Relaxed structures: MgRh3In2

Films of MgRh3In2 were cut with (10-10) or (11-20) faces. Each has the bulk's composition, and bare surfaces. Indices refer to the conventional cell of the ordered crystal (P-3m1). On the cubic axes of the simpler crystal in which Mg and In aren't told apart, (10-10) is of the type {211} and (11-20) is of the type {110}. The in-plane lattice was held at the bulk's, and all atoms relaxed.

MgRh3In2 (P-3m1), relaxed in r2SCAN+SOC:
{"group": "P-3m1", "cell": {"a": 4.482, "c": 5.474}, "sites": [["In", "2d", "1/3", "2/3", 0.678], ["Mg", "1a", 0, 0, 0], ["Rh", "1b", 0, 0, 0.5], ["Rh", "2d", "1/3", "2/3", 0.1725]]}

The (10-10) surface of MgRh3In2 (P-3m1), 7.7 Å film, relaxed in r2SCAN:
12
Lattice="4.4814 0 0 0 5.4744 0 0 0 19.4418" pbc="T T F"
In 0 3.65 6.471
Rh 0 0.917 6.663
Mg 2.241 0.018 7.737
Rh 2.241 2.746 7.781
In 0 1.779 9.126
Rh 0 4.549 9.054
In 2.241 3.695 10.315
Rh 2.241 0.926 10.388
Rh 0 2.728 11.661
Mg 0 5.457 11.705
Rh 2.241 4.557 12.779
In 2.241 1.825 12.971

The (10-10) surface of MgRh3In2 (P-3m1), 7.7 Å film, relaxed in PBEsol:
12
Lattice="4.463 0 0 0 5.4505 0 0 0 19.4418" pbc="T T F"
In 0 3.641 6.479
Rh 0 0.929 6.689
Mg 2.231 0.004 7.733
Rh 2.231 2.716 7.782
In 0 1.778 9.14
Rh 0 4.532 9.056
In 2.231 3.672 10.302
Rh 2.231 0.918 10.386
Rh 0 2.735 11.66
Mg 0 5.447 11.709
Rh 2.231 4.522 12.753
In 2.231 1.809 12.963

The (10-10) surface of MgRh3In2 (P-3m1), 7.7 Å film, relaxed in r2SCAN+SOC:
12
Lattice="4.4815 0 0 0 5.474 0 0 0 19.4418" pbc="T T F"
In 0 3.651 6.472
Rh 0 0.919 6.662
Mg 2.241 0.017 7.736
Rh 2.241 2.746 7.781
In 0 1.779 9.126
Rh 0 4.549 9.054
In 2.241 3.695 10.315
Rh 2.241 0.925 10.387
Rh 0 2.728 11.661
Mg 0 5.457 11.706
Rh 2.241 4.555 12.779
In 2.241 1.823 12.969

The (11-20) surface of MgRh3In2 (P-3m1), 8.9 Å film, relaxed in r2SCAN:
24
Lattice="5.4744 0 0 0 7.762 0 0 0 19.6945" pbc="T T F"
In 1.781 1.319 6.362
Mg 0 3.881 6.419
In 3.693 6.443 6.362
Rh 4.533 1.254 6.611
Rh 0.941 6.508 6.611
Rh 2.737 3.881 6.652
Rh 2.737 0 8.713
Rh 0.94 2.582 8.684
Rh 4.534 5.18 8.684
Mg 0 0 8.76
In 3.717 2.578 8.774
In 1.758 5.184 8.774
In 1.758 1.303 10.92
Mg 0 3.881 10.935
In 3.717 6.459 10.92
Rh 4.534 1.299 11.011
Rh 2.737 3.881 10.982
Rh 0.94 6.463 11.011
Rh 2.737 0 13.043
Rh 0.941 2.627 13.084
Rh 4.533 5.135 13.084
Mg 0 0 13.276
In 3.693 2.562 13.333
In 1.781 5.2 13.333

The (11-20) surface of MgRh3In2 (P-3m1), 8.9 Å film, relaxed in PBEsol:
24
Lattice="5.4505 0 0 0 7.7301 0 0 0 19.6945" pbc="T T F"
In 1.781 1.312 6.364
Mg 0 3.865 6.399
In 3.669 6.418 6.364
Rh 4.519 1.245 6.633
Rh 0.932 6.485 6.633
Rh 2.725 3.865 6.675
Rh 2.725 0 8.712
Rh 0.939 2.573 8.675
Rh 4.511 5.157 8.675
Mg 0 0 8.778
In 3.701 2.565 8.787
In 1.749 5.165 8.787
In 1.749 1.3 10.908
Mg 0 3.865 10.917
In 3.701 6.43 10.908
Rh 4.511 1.292 11.019
Rh 2.725 3.865 10.983
Rh 0.939 6.438 11.019
Rh 2.725 0 13.02
Rh 0.932 2.62 13.061
Rh 4.519 5.11 13.061
Mg 0 0 13.295
In 3.669 2.553 13.331
In 1.781 5.177 13.331

The (11-20) surface of MgRh3In2 (P-3m1), 8.9 Å film, relaxed in r2SCAN+SOC:
24
Lattice="5.474 0 0 0 7.7622 0 0 0 19.6945" pbc="T T F"
In 1.781 1.319 6.363
Mg 0 3.881 6.418
In 3.693 6.443 6.363
Rh 4.533 1.254 6.61
Rh 0.941 6.508 6.61
Rh 2.737 3.881 6.651
Rh 2.737 0 8.712
Rh 0.94 2.582 8.684
Rh 4.534 5.18 8.684
Mg 0 0 8.76
In 3.716 2.578 8.774
In 1.758 5.185 8.774
In 1.758 1.304 10.92
Mg 0 3.881 10.934
In 3.716 6.459 10.92
Rh 4.534 1.299 11.011
Rh 2.737 3.881 10.982
Rh 0.94 6.464 11.011
Rh 2.737 0 13.043
Rh 0.941 2.627 13.085
Rh 4.533 5.135 13.085
Mg 0 0 13.276
In 3.693 2.562 13.332
In 1.781 5.2 13.332
